Relaxed structures from a DFT study of the aqueous cleavage of the Si-O bond of SiF3-OSi(OH)2F (a cluster model of SiO2) by HF2⁻; 3 further explicit waters

They can include metastable forms and fragments. Learned potentials proposed many of the starting structures.

The reactants' complex (6 F, 9 H, 6 O and 2 Si atoms, charge -1, singlet), relaxed in B3LYP-D4 in a continuum of water:
23
pbc="F F F"
O 0.482 -2.343 -0.333
Si 1.594 -1.206 -0.528
O 1.477 -0.268 -1.831
F 2.996 -1.974 -0.661
O 1.707 -0.283 0.824
Si 2.203 0.895 1.752
F 2.529 2.23 0.967
F 3.553 0.492 2.486
F 1.171 1.224 2.904
F -0.404 2.057 0.559
F -0.301 1.574 -1.702
O -1.832 0.17 1.919
O -2.004 -1.664 -0.127
O -2.422 0.04 -2.25
H -0.503 -2.093 -0.263
H 0.798 0.468 -1.84
H -0.364 1.852 -0.468
H -1.257 -0.168 2.623
H -1.302 0.87 1.477
H -2.2 -1.096 -0.913
H -1.998 -1.036 0.637
H -1.647 0.637 -2.119
H -2.277 -0.378 -3.113

The products' complex (6 F, 9 H, 6 O and 2 Si atoms, charge -1, singlet), relaxed in B3LYP-D4 in a continuum of water:
23
pbc="F F F"
O 0.391 1.007 1.94
Si 1.213 1.918 0.864
O 2.477 1.125 0.228
F 1.877 3.125 1.686
O 0.226 2.595 -0.231
Si -2.172 -0.55 -0.615
F -1.887 0.166 0.925
F -1.361 0.785 -1.337
F -2.82 -1.9 0.145
F -3.656 0.22 -0.73
F -2.322 -1.254 -2.134
O 1.645 -0.484 -1.812
O -0.501 -1.384 -0.479
O 0.727 -1.784 1.811
H -0.526 0.75 1.675
H 2.284 0.508 -0.521
H -0.418 2 -0.684
H 0.243 -1.033 -1.04
H 1.471 0.038 -2.612
H -0.111 -1.577 0.429
H 2.227 -1.207 -2.099
H 0.212 -2.221 2.507
H 0.782 -0.844 2.084

An intermediate (6 F, 9 H, 6 O and 2 Si atoms, charge -1, singlet), relaxed in B3LYP-D4 in a continuum of water:
23
pbc="F F F"
O -1.25 -2.91 -0.607
Si -1.487 -1.346 -0.991
O -0.242 -0.685 -1.798
F -2.701 -1.377 -2.042
O -2.001 -0.436 0.243
Si -1.384 -0.111 1.76
F 0.022 -1.016 1.408
F -2.754 0.797 2.162
F -1.737 -1.168 2.96
F 3.116 -0.112 0.188
F 2.157 -1.534 -1.331
O 1.585 1.816 0.512
O -0.389 1.212 2.059
O 0.279 2.005 -1.674
H -0.687 -3.109 0.157
H 0.68 -1.033 -1.64
H -0.86 2.017 2.324
H 0.854 1.558 1.173
H 2.626 -0.864 -0.6
H 1.106 1.939 -0.394
H 2.226 1.02 0.408
H 0.043 1.059 -1.831
H 0.798 2.278 -2.446

An intermediate (6 F, 9 H, 6 O and 2 Si atoms, charge -1, singlet), relaxed in B3LYP-D4 in a continuum of water:
23
pbc="F F F"
O 1.386 -0.912 2.215
Si 0.51 0.299 1.608
O 1.379 1.156 0.532
F 0.169 1.261 2.854
O -0.877 -0.225 0.975
Si -2.085 0.082 -0.1
F -2.132 -1.559 -0.571
F -3.632 -0.041 0.39
F -2.119 1.746 0.278
F 1.28 -3.21 0.932
F -1.727 0.477 -1.642
O 0.341 -2.572 -1.144
O 1.705 -0.377 -1.82
O 0.079 3.286 -0.391
H 1.373 -1.797 1.769
H 0.973 2 0.176
H 1.271 0.108 -2.539
H 0.847 -2.935 -0.021
H -0.582 -2.278 -0.977
H 1.654 0.223 -1.044
H 0.835 -1.752 -1.44
H 0.173 4.071 0.171
H -0.823 2.95 -0.211

An intermediate (6 F, 9 H, 6 O and 2 Si atoms, charge -1, singlet), relaxed in B3LYP-D4 in a continuum of water:
23
pbc="F F F"
O 1.052 1.504 -1.559
Si 0.649 -0.048 -1.933
O -0.605 -0.072 -2.979
F 1.93 -0.634 -2.729
O 0.397 -0.839 -0.589
Si -0.761 -1.999 0.047
F -1.895 -0.717 0.334
F 0.325 -3.275 -0.223
F -1.887 -3.088 0.703
F -1.456 -2.221 -1.516
F -0.107 -1.745 1.624
O -1.625 1.729 1.301
O 1.786 0.053 2.136
O 0.859 2.123 1.002
H 1.418 2.108 -2.223
H -1.214 -0.812 -2.781
H 1.83 0.131 3.102
H 1.105 -0.64 1.952
H -1.752 0.82 0.931
H 1.276 1.307 1.493
H -2.17 2.314 0.752
H -0.168 2.026 1.132
H 1.014 1.975 0.022

An intermediate (6 F, 9 H, 6 O and 2 Si atoms, charge -1, singlet), relaxed in B3LYP-D4 in a continuum of water:
23
pbc="F F F"
O 1.416 2.951 -0.351
Si 0.973 1.458 -0.795
O 2.174 0.388 -0.714
F 0.546 1.638 -2.334
O -0.401 0.924 -0.05
Si -0.754 0.97 1.842
F -1.014 0.984 3.492
F -1.143 2.598 1.678
F 0.89 1.377 1.984
F -0.321 -0.689 1.882
F -2.328 0.528 1.46
O 1.314 -1.96 0.2
O -0.472 -2.571 -1.812
O -1.995 -0.416 -1.394
H 1.615 3.079 0.591
H 1.963 -0.534 -0.397
H -0.008 -2.517 -2.662
H 0.226 -2.436 -1.127
H 0.738 -1.608 0.917
H -1.489 -1.258 -1.588
H 1.914 -2.597 0.617
H -1.113 0.365 -0.621
H -2.733 -0.675 -0.819
